Relaxed structures: Pnma YF3(101) on C2/c BiO2(111)

1 cell of YF3(101) on 1 of BiO2(111), with [010] along [1-10]; the film is strained by +0.6% and −4.2% in the plane and +1.8% along its normal. The learned potential PET-MAD placed the film on the substrate, for up to three pairs of terminations. DFT then relaxed up to 6 Å on each side of the interface, with the rest of the substrate held and the rest of the film rigid, and the same atoms of each slab alone.

The strained slab of Pnma YF3(101) alone (72 F and 24 Y atoms), relaxed in r2SCAN+rVV10:
96
Lattice="6.6965 0 0 -0.3622 7.5821 0 0 0 35.84" pbc="T T F"
F 4.746 7.481 6.824
F 4.954 3.571 7.321
F 2.804 5.15 7.48
F 0.2 5.408 7.618
Y 4.964 1.597 8.16
Y 4.801 5.643 8.206
F 0.4 2.233 8.373
F 2.831 2.226 8.41
Y 1.486 4.205 8.931
F 3.281 7.445 8.897
F 5.979 7.509 9.023
Y 1.664 0.665 9.605
F 6.056 4.336 9.756
F 3.573 4.403 9.77
F 1.364 6.057 10.201
F 4.934 1.967 10.375
F 1.575 2.669 10.744
F 4.765 6.253 11.121
F 2.953 0.327 11.406
F 0.46 0.382 11.463
Y 4.829 4.118 11.662
Y 5.027 0.578 12.228
F 0.222 4.685 12.233
F 2.72 4.709 12.239
F 3.65 2.404 12.602
F 6.172 2.434 12.619
Y 1.366 6.51 12.708
Y 1.556 3.018 13.168
F 3.441 6.779 13.5
F 5.951 6.76 13.48
F 1.628 0.864 13.88
F 4.821 4.439 14.049
F 1.452 5.07 14.499
F 5.007 1.062 14.672
F 2.832 2.729 15.049
F 0.323 2.751 15.069
Y 4.717 6.489 15.378
Y 4.909 2.984 15.841
F 0.101 7.088 15.905
F 2.615 7.115 15.912
F 3.543 4.795 16.288
F 6.056 4.823 16.295
Y 1.611 1.345 16.358
Y 1.441 5.421 16.819
F 6.199 1.582 17.131
F 3.689 1.6 17.15
F 1.513 3.268 17.531
F 4.706 6.842 17.699
F 1.337 7.474 18.15
F 4.892 3.465 18.323
F 2.717 5.132 18.7
F 0.209 5.155 18.72
Y 4.964 1.31 19.029
Y 4.794 5.388 19.491
F 0.348 1.909 19.556
F 2.863 1.937 19.563
F 3.428 7.199 19.938
F 5.941 7.226 19.946
Y 1.496 3.749 20.008
Y 1.689 0.243 20.47
F 3.574 4.004 20.801
F 6.084 3.985 20.782
F 1.399 5.671 21.182
F 4.954 1.664 21.35
F 1.584 2.295 21.801
F 4.777 5.869 21.973
F 2.602 7.536 22.351
F 0.094 7.559 22.371
Y 4.849 3.714 22.679
Y 5.042 0.209 23.142
F 0.234 4.313 23.207
F 2.748 4.34 23.214
F 3.684 2.026 23.614
F 6.183 2.052 23.619
Y 1.379 6.158 23.627
Y 1.577 2.619 24.19
F 5.948 6.348 24.394
F 3.453 6.399 24.448
F 1.636 0.482 24.73
F 4.822 4.062 25.108
F 1.473 4.749 25.465
F 5.043 0.671 25.648
F 2.826 2.327 26.089
F 0.348 2.392 26.101
Y 4.741 6.066 26.255
F 0.067 6.806 26.837
Y 4.917 2.522 26.92
F 2.757 6.872 26.958
F 3.576 4.511 27.457
F 6.001 4.502 27.483
Y 1.601 1.086 27.66
Y 1.441 5.129 27.687
F 6.199 1.325 28.25
F 3.605 1.577 28.383
F 1.451 3.165 28.562
F 1.304 6.812 29.057
